Relaxed surfaces of Be2Mn2Al3Rh5Se16 (P2/m)

Miller indices refer to the conventional cell with roughly a = 7.3 Å, b = 7.3 Å, c = 10.3 Å, beta = 90.1°. A slab's termination, or an adsorbate's site, needn't be the most stable one. Unless it was free, the lattice is the bulk crystal's, which may come from another functional.

A (001) slab (6 Al, 4 Be, 4 Mn, 10 Rh and 32 Se atoms), relaxed in r2SCAN with the first 26 atoms held:
56
Lattice="7.3053 0 0 0 14.7445 0 0 0 24.789" pbc="T T F"
Se 3.683 3.686 11.055
Se 7.213 3.686 11.068
Se 3.683 11.058 11.055
Se 7.213 11.058 11.068
Se 3.82 0 11.249
Se 7.06 0 11.229
Rh 5.435 1.872 11.162
Rh 5.435 5.5 11.162
Se 3.82 7.372 11.249
Se 7.06 7.372 11.229
Rh 5.435 9.245 11.162
Rh 5.435 12.872 11.162
Be 1.824 3.686 12.432
Be 1.824 11.058 12.432
Rh 3.59 0 13.693
Al 7.243 0 13.693
Se 1.786 1.759 13.725
Se 5.394 1.759 13.66
Se 1.786 5.613 13.725
Se 5.394 5.613 13.66
Rh 3.59 7.372 13.693
Al 7.243 7.372 13.693
Se 1.786 9.131 13.725
Se 5.394 9.131 13.66
Se 1.786 12.986 13.725
Se 5.394 12.986 13.66
Se 1.828 2.17 7.945
Se 1.322 5.723 7.94
Se 1.839 9.52 8.018
Se 1.676 12.882 8.056
Mn 6.698 7.194 8.4
Se 5.161 5.253 8.53
Se 5.667 1.779 8.597
Se 5.52 9.33 8.574
Se 5.383 12.755 8.575
Al 3.791 3.217 8.722
Al 0.003 3.746 8.661
Al 0.008 11.131 8.657
Al 3.412 11.291 8.669
Mn 1.766 0.13 9.555
Mn 1.896 7.543 9.592
Be 5.367 3.748 14.893
Be 5.354 11.075 14.948
Rh 1.777 1.879 16.083
Rh 1.771 5.487 16.101
Rh 1.766 9.217 16.071
Rh 1.769 12.798 16.085
Se 0.122 0.035 16.21
Se 3.425 0.03 16.245
Se 7.249 3.605 16.227
Se 0.17 7.318 16.171
Se 3.37 7.328 16.179
Se 0.063 11.044 16.155
Se 3.607 3.603 16.327
Se 3.471 11.042 16.251
Mn 5.419 1.653 16.466

A (011) slab (12 Al, 8 Be, 8 Mn, 20 Rh and 64 Se atoms), relaxed in r2SCAN:
112
Lattice="7.3053 0 0 -0.1255 25.5759 0 0 0 26.3418" pbc="T T F"
Rh 4.735 7.804 7.76
Rh 4.673 20.592 7.76
Se 1.728 3.105 8.46
Se 6.767 6.674 8.519
Se 1.665 15.893 8.46
Se 6.705 19.462 8.519
Se 3.476 0.022 8.621
Se 7.233 12.736 8.596
Se 3.413 12.81 8.621
Se 7.17 25.524 8.596
Se 5.377 3.331 8.746
Se 5.314 16.119 8.746
Se 1.752 9.556 8.802
Be 5.297 11.932 8.798
Se 1.689 22.344 8.802
Be 5.234 24.72 8.798
Se 3.456 6.297 9.025
Se 5.356 9.722 8.986
Se 3.394 19.084 9.025
Se 5.294 22.51 8.986
Mn 1.145 5.148 9.557
Mn 1.082 17.936 9.557
Al 7.206 2.077 9.877
Al 3.555 2.153 9.942
Al 3.492 14.941 9.942
Al 7.143 14.865 9.877
Rh 1.691 11.691 10.095
Rh 1.628 24.479 10.095
Rh 5.356 5.36 10.229
Rh 3.548 8.508 10.195
Al 7.25 8.56 10.206
Rh 5.293 18.148 10.229
Rh 3.486 21.296 10.195
Al 7.187 21.348 10.206
Se 1.734 1.076 11.34
Se 1.672 13.864 11.34
Se 5.396 1.331 11.618
Se 7.267 4.286 11.624
Se 5.4 7.478 11.598
Se 3.313 10.562 11.593
Se 5.333 14.119 11.618
Se 7.204 17.074 11.624
Se 5.337 20.266 11.598
Se 3.25 23.35 11.593
Se 3.662 4.208 11.653
Se 1.757 7.527 11.666
Se 0.093 10.586 11.657
Se 3.6 16.996 11.653
Se 1.694 20.315 11.666
Se 0.03 23.374 11.657
Be 1.873 5.377 12.5
Mn 5.375 11.814 12.532
Be 1.81 18.165 12.5
Mn 5.312 24.601 12.532
Rh 5.427 3.269 13.16
Rh 1.753 9.557 13.182
Rh 5.364 16.057 13.16
Rh 1.69 22.345 13.182
Mn 1.805 1.012 13.809
Be 5.307 7.449 13.842
Mn 1.742 13.8 13.809
Be 5.244 20.237 13.842
Se 7.087 2.239 14.685
Se 3.867 2.264 14.749
Se 1.78 5.348 14.743
Se 5.423 5.299 14.676
Se 7.218 8.54 14.718
Se 3.518 8.617 14.689
Se 1.784 11.495 14.724
Se 7.024 15.027 14.685
Se 3.804 15.052 14.749
Se 1.717 18.136 14.743
Se 5.36 18.087 14.676
Se 7.156 21.328 14.718
Se 3.455 21.405 14.689
Se 1.721 24.283 14.724
Se 5.445 11.75 15.002
Se 5.383 24.537 15.002
Rh 3.632 4.318 16.147
Al 7.235 4.266 16.135
Rh 1.824 7.465 16.113
Rh 3.569 17.106 16.147
Al 7.173 17.054 16.135
Rh 1.761 20.253 16.113
Rh 5.489 1.135 16.247
Rh 5.426 13.923 16.247
Al 3.625 10.673 16.4
Al 3.562 23.461 16.4
Al -0.026 10.748 16.464
Al -0.089 23.536 16.464
Mn 6.035 7.677 16.785
Mn 5.973 20.465 16.785
Se 3.723 6.529 17.317
Se 3.661 19.317 17.316
Se 1.823 3.103 17.356
Se 1.761 15.891 17.356
Be 1.883 0.894 17.544
Se 5.428 3.27 17.54
Be 1.82 13.682 17.544
Se 5.366 16.058 17.54
Se 1.803 9.495 17.596
Se 1.74 22.283 17.596
Se 3.767 0.015 17.721
Se 7.252 0.089 17.745
Se 3.704 12.803 17.721
Se 7.189 12.877 17.745
Se 0.413 6.151 17.823
Se 0.35 18.939 17.823
Se 5.452 9.721 17.882
Se 5.389 22.509 17.882
Rh 2.445 5.022 18.582
Rh 2.382 17.81 18.582

A (001) slab (6 Al, 4 Be, 4 Mn, 10 Rh and 32 Se atoms, net moment 0.4 μB), relaxed in r2SCAN with the first 28 atoms held:
56
Lattice="7.3053 0 0 0 14.7445 0 0 0 23.5007" pbc="T T F"
Rh 3.59 0 9.808
Al 7.243 0 9.808
Se 1.786 1.759 9.84
Se 5.394 1.759 9.776
Se 1.786 5.613 9.84
Se 5.394 5.613 9.776
Rh 3.59 7.372 9.808
Al 7.243 7.372 9.808
Se 1.786 9.131 9.84
Se 5.394 9.131 9.776
Se 1.786 12.986 9.84
Se 5.394 12.986 9.776
Be 5.356 3.686 11.068
Be 5.356 11.058 11.068
Se 0.12 0 12.271
Se 3.359 0 12.251
Rh 1.744 1.872 12.339
Rh 1.744 5.5 12.339
Se 0.12 7.372 12.271
Se 3.359 7.372 12.251
Rh 1.744 9.245 12.339
Rh 1.744 12.872 12.339
Se 3.497 3.686 12.446
Se 7.272 3.686 12.433
Se 3.497 11.058 12.446
Se 7.272 11.058 12.433
Mn 5.39 0 13.734
Mn 5.39 7.372 13.734
Se 3.666 3.695 7.227
Se 3.666 11.049 7.227
Se 3.796 0 7.314
Se 7.016 0 7.332
Se 3.807 7.372 7.331
Se 7.044 7.372 7.338
Rh 5.408 1.9 7.441
Se 7.155 3.688 7.352
Rh 5.424 5.482 7.434
Rh 5.424 9.263 7.434
Se 7.155 11.056 7.352
Rh 5.408 12.845 7.441
Be 1.821 3.656 8.493
Be 1.821 11.089 8.493
Mn 1.793 7.372 14.324
Al 3.776 3.728 14.838
Al 7.188 3.688 14.832
Al 3.776 11.016 14.838
Al 7.188 11.057 14.832
Se 1.789 1.985 14.927
Se 1.789 12.76 14.927
Mn 0.327 0 15.18
Se 5.511 1.929 15.424
Se 1.814 5.202 15.405
Se 5.471 5.39 15.369
Se 5.471 9.354 15.369
Se 1.814 9.543 15.405
Se 5.511 12.816 15.424

A (110) slab (12 Al, 8 Be, 8 Mn, 20 Rh and 64 Se atoms), relaxed in r2SCAN with the first 52 atoms held:
112
Lattice="10.4492 0 0 0.0877 20.7573 0 0 0 24.7182" pbc="T T F"
Se 2.423 8.054 10.91
Se 2.467 18.433 10.91
Se 10.426 0.043 11.02
Se 7.781 2.745 11.031
Se 5.394 5.214 10.97
Rh 7.885 5.284 11.046
Se 10.47 10.422 11.02
Se 7.825 13.124 11.031
Se 5.438 15.592 10.97
Rh 7.929 15.663 11.046
Rh 2.476 0.142 11.081
Se 2.581 2.681 11.096
Al 5.181 2.713 11.064
Se 10.384 5.384 11.107
Rh 10.427 7.903 11.064
Rh 2.52 10.521 11.081
Se 2.625 13.06 11.096
Al 5.225 13.092 11.064
Se 10.428 15.762 11.107
Rh 10.471 18.281 11.064
Se 4.968 0.213 11.157
Se 7.983 7.751 11.217
Se 5.012 10.592 11.157
Se 8.027 18.129 11.217
Be 9.134 1.391 12.398
Mn 3.893 6.619 12.359
Be 9.178 11.769 12.398
Mn 3.937 16.997 12.359
Se 7.943 5.47 13.518
Se 7.987 15.849 13.518
Se 2.573 0.196 13.604
Se 4.968 2.643 13.565
Rh 2.476 2.719 13.635
Se 10.384 7.882 13.583
Se 2.617 10.575 13.604
Se 5.012 13.021 13.565
Rh 2.52 13.097 13.635
Se 10.428 18.261 13.583
Al 5.159 0.142 13.658
Se 7.745 0.088 13.713
Se 10.426 2.781 13.733
Al 10.405 5.332 13.658
Rh 7.885 7.944 13.682
Al 5.203 10.521 13.658
Se 7.789 10.467 13.713
Se 10.47 13.159 13.733
Al 10.449 15.71 13.658
Rh 7.929 18.323 13.682
Se 2.418 5.193 13.798
Se 5.394 8.021 13.752
Se 2.462 15.571 13.798
Se 5.438 18.399 13.752
Se 7.92 0.306 8.116
Se 4.965 7.752 8.084
Se 5.004 18.024 8.101
Se 8.046 10.697 8.177
Se 10.402 2.733 8.334
Se 5.498 2.944 8.256
Se 10.455 13.126 8.341
Se 2.319 20.557 8.291
Se 2.577 5.286 8.385
Se 7.812 15.583 8.439
Se 2.645 15.65 8.418
Se 7.781 5.231 8.47
Se 0.052 7.975 8.467
Se 2.446 10.293 8.517
Se 5.49 13.166 8.481
Se 10.52 18.301 8.479
Rh 7.941 2.751 8.595
Al 5.007 5.416 8.627
Rh 2.521 7.812 8.565
Rh 7.972 13.111 8.648
Al 5.109 15.604 8.618
Rh 2.566 18.101 8.565
Al 10.247 0.32 8.667
Al 10.443 10.712 8.659
Mn 3.771 1.465 9.06
Be 9.282 6.479 9.403
Be 9.339 16.751 9.376
Mn 6.482 9.217 9.535
Mn 6.551 19.469 9.507
Be 1.264 4.004 9.653
Be 1.359 14.28 9.673
Mn 6.524 4.109 15.014
Be 1.295 9.274 14.985
Be 1.29 19.601 15.001
Mn 6.445 14.451 15.157
Rh 7.824 0.113 16.073
Rh 10.377 2.661 16.092
Se 2.379 2.854 16.12
Rh 2.566 5.326 16.145
Al 5.128 8.299 16.111
Rh 7.886 10.484 16.068
Rh 10.49 13.038 16.067
Se 2.502 13.273 16.137
Se 0.128 15.528 16.147
Rh 2.578 15.754 16.132
Al 5.144 18.185 16.128
Se 10.303 0.161 16.243
Se 0.095 5.177 16.157
Se 7.631 7.99 16.228
Se 5.391 10.663 16.23
Se 7.713 18.415 16.201
Se 5.336 0.143 16.254
Se 7.957 2.553 16.313
Se 2.713 7.826 16.31
Se 10.4 10.516 16.255
Se 8.066 12.902 16.292
Se 2.65 18.298 16.275
Mn 4.865 2.601 16.602
Se 5.024 5.097 16.726
Se 5.025 15.844 16.698

A (100) slab (12 Al, 8 Be, 8 Mn, 20 Rh and 64 Se atoms), relaxed in r2SCAN with the first 56 atoms held:
112
Lattice="10.4492 0 0 0 14.7445 0 0 0 27.3254" pbc="T T F"
Mn 3.893 0 10.824
Se 10.384 1.759 10.804
Rh 7.885 1.872 10.831
Se 5.394 1.976 10.827
Be 1.228 3.686 10.774
Se 5.394 5.396 10.827
Rh 7.885 5.5 10.831
Se 10.384 5.613 10.804
Mn 3.893 7.372 10.824
Se 10.384 9.131 10.804
Rh 7.885 9.245 10.831
Se 5.394 9.348 10.827
Be 1.228 11.058 10.774
Se 5.394 12.769 10.827
Rh 7.885 12.872 10.831
Se 10.384 12.986 10.804
Se 7.943 0 12.456
Se 7.943 7.372 12.456
Se 7.781 3.686 12.607
Se 7.781 11.058 12.607
Al 10.405 0 12.653
Se 2.581 3.686 12.698
Al 5.181 3.686 12.653
Al 10.405 7.372 12.653
Se 2.581 11.058 12.698
Al 5.181 11.058 12.653
Se 2.418 0 12.85
Se 2.418 7.372 12.85
Mn 6.468 0 14.482
Se 10.426 1.759 14.502
Rh 2.476 1.872 14.475
Se 4.968 1.976 14.479
Be 9.134 3.686 14.532
Se 4.968 5.396 14.479
Rh 2.476 5.5 14.475
Se 10.426 5.613 14.502
Mn 6.468 7.372 14.482
Se 10.426 9.131 14.502
Rh 2.476 9.245 14.475
Se 4.968 9.348 14.479
Be 9.134 11.058 14.532
Se 4.968 12.769 14.479
Rh 2.476 12.872 14.475
Se 10.426 12.986 14.502
Se 2.379 0 16.09
Se 2.379 7.372 16.09
Se 2.573 3.686 16.229
Se 2.573 11.058 16.229
Rh 10.383 0 16.306
Al 5.159 3.686 16.306
Rh 10.383 7.372 16.306
Al 5.159 11.058 16.306
Se 7.745 3.686 16.382
Se 7.745 11.058 16.382
Se 7.939 0 16.521
Se 7.939 7.372 16.521
Se 4.952 1.974 7.066
Se 4.952 5.398 7.066
Se 4.952 9.346 7.066
Se 4.952 12.771 7.066
Se 0.068 1.832 7.225
Se 0.068 5.54 7.225
Se 0.068 9.204 7.225
Se 0.068 12.912 7.225
Rh 2.508 1.996 7.41
Rh 2.508 5.376 7.41
Rh 2.508 9.368 7.41
Rh 2.508 12.749 7.41
Be 9.668 3.686 7.921
Be 9.668 11.058 7.921
Mn 5.643 0 8.315
Mn 5.643 7.372 8.315
Se 2.413 0 8.699
Se 2.413 7.372 8.699
Al 5.281 3.686 8.823
Al 5.281 11.058 8.823
Rh 0.004 0 8.97
Se 2.687 3.686 9.019
Rh 0.004 7.372 8.97
Se 2.687 11.058 9.019
Se 7.832 3.686 9.133
Se 7.832 11.058 9.133
Se 7.99 0 9.205
Se 7.99 7.372 9.205
Se 5.317 1.808 18.051
Se 10.321 1.893 18.055
Se 10.321 5.479 18.055
Se 5.317 5.564 18.051
Se 5.317 9.18 18.051
Se 10.321 9.265 18.055
Se 5.317 12.936 18.051
Se 10.321 12.852 18.055
Rh 7.803 1.866 18.161
Be 1.402 3.686 18.16
Rh 7.803 5.506 18.161
Rh 7.803 9.239 18.161
Be 1.402 11.058 18.16
Rh 7.803 12.878 18.161
Mn 3.531 0 18.398
Mn 3.531 7.372 18.398
Al 0.03 0 19.514
Al 4.99 3.686 19.488
Al 0.03 7.372 19.514
Al 4.99 11.058 19.488
Se 8.037 0 19.873
Se 7.476 3.686 19.907
Se 8.037 7.372 19.873
Se 7.476 11.058 19.907
Se 2.631 3.686 20.038
Se 2.631 11.058 20.038
Se 2.205 0 20.465
Se 2.205 7.372 20.465

A (010) slab (12 Al, 8 Be, 8 Mn, 20 Rh and 64 Se atoms), relaxed in r2SCAN:
112
Lattice="7.3053 0 0 -0.1255 20.898 0 0 0 29.0845" pbc="T T F"
Se 0.013 2.861 7.198
Se 3.533 2.871 7.183
Se 3.71 7.578 7.183
Se 7.229 7.588 7.198
Al -0.031 5.224 7.784
Al 3.621 5.224 7.774
Be 5.413 2.021 7.888
Be 1.829 8.428 7.888
Se 2.333 15.298 8.63
Se 4.783 16.049 8.63
Rh 2.076 12.978 9.024
Rh 5.041 18.369 9.024
Se 1.851 0.122 9.108
Se 5.422 0.099 9.073
Rh 1.784 2.611 9.085
Rh 5.459 7.838 9.085
Se 1.82 10.349 9.073
Se 5.392 10.327 9.108
Se 1.797 5.074 9.273
Se 5.445 5.375 9.273
Mn 5.42 14.51 10.556
Mn 1.697 16.837 10.556
Se 0.135 13.002 10.687
Se 6.982 18.345 10.687
Al 7.225 10.495 10.772
Al -0.108 20.852 10.772
Rh 3.607 0.008 10.894
Se 0.179 2.432 10.949
Se 3.381 2.426 10.947
Se 3.861 8.023 10.947
Se 7.063 8.017 10.949
Rh 3.635 10.441 10.894
Se 3.49 12.868 10.906
Se 3.627 18.479 10.907
Mn 5.441 3.786 11.198
Mn 1.801 6.664 11.198
Se 1.814 0.022 12.629
Se 5.429 10.427 12.629
Se 1.757 10.494 12.599
Rh 1.755 13.001 12.631
Rh 5.362 18.346 12.631
Se 5.36 20.853 12.599
Se 1.737 15.492 12.668
Se 5.38 15.855 12.668
Rh 1.784 2.516 12.817
Rh 5.458 7.933 12.817
Se 1.791 5.007 12.998
Se 5.452 5.442 12.998
Se -0.046 13.078 14.447
Al -0.094 15.673 14.372
Al 3.559 15.673 14.384
Se 7.163 18.269 14.447
Be 5.359 11.683 14.526
Se 3.484 13.076 14.469
Se 3.633 18.271 14.469
Be 1.758 19.664 14.526
Be 5.421 1.234 14.559
Se 0.017 2.629 14.637
Se 3.547 2.627 14.616
Se 3.696 7.822 14.616
Se 7.225 7.82 14.637
Be 1.821 9.215 14.559
Al -0.031 5.225 14.713
Al 3.621 5.225 14.701
Se 1.728 15.456 16.087
Se 5.389 15.891 16.087
Rh 1.722 12.965 16.268
Rh 5.396 18.382 16.268
Se 1.799 5.043 16.417
Se 5.443 5.406 16.417
Se 1.82 0.045 16.485
Rh 1.818 2.552 16.454
Rh 5.425 7.897 16.454
Se 5.423 10.404 16.485
Se 1.751 10.471 16.455
Se 5.366 20.876 16.455
Mn 5.379 14.235 17.887
Mn 1.738 17.112 17.887
Se 0.116 12.881 18.136
Se 3.319 12.875 18.138
Se 3.799 18.472 18.138
Se 7.001 18.466 18.136
Se 3.553 2.419 18.178
Se 3.69 8.03 18.178
Rh 3.545 10.457 18.191
Rh 3.573 20.89 18.19
Al 7.288 0.046 18.312
Al -0.045 10.403 18.312
Se 0.198 2.553 18.398
Se 7.045 7.896 18.398
Mn 5.483 4.061 18.528
Mn 1.76 6.388 18.528
Se 1.735 15.523 19.812
Se 5.382 15.824 19.812
Se 5.359 10.549 20.012
Se 1.788 10.571 19.977
Rh 1.721 13.06 20
Rh 5.396 18.287 19.999
Se 1.758 20.799 20.012
Se 5.329 20.776 19.976
Rh 2.139 2.529 20.061
Rh 5.104 7.92 20.061
Se 2.396 4.849 20.455
Se 4.847 5.6 20.455
Be 5.351 12.47 21.196
Be 1.767 18.877 21.196
Al -0.094 15.674 21.301
Al 3.559 15.674 21.31
Se -0.049 13.31 21.887
Se 3.47 13.32 21.902
Se 3.647 18.027 21.902
Se 7.167 18.037 21.887
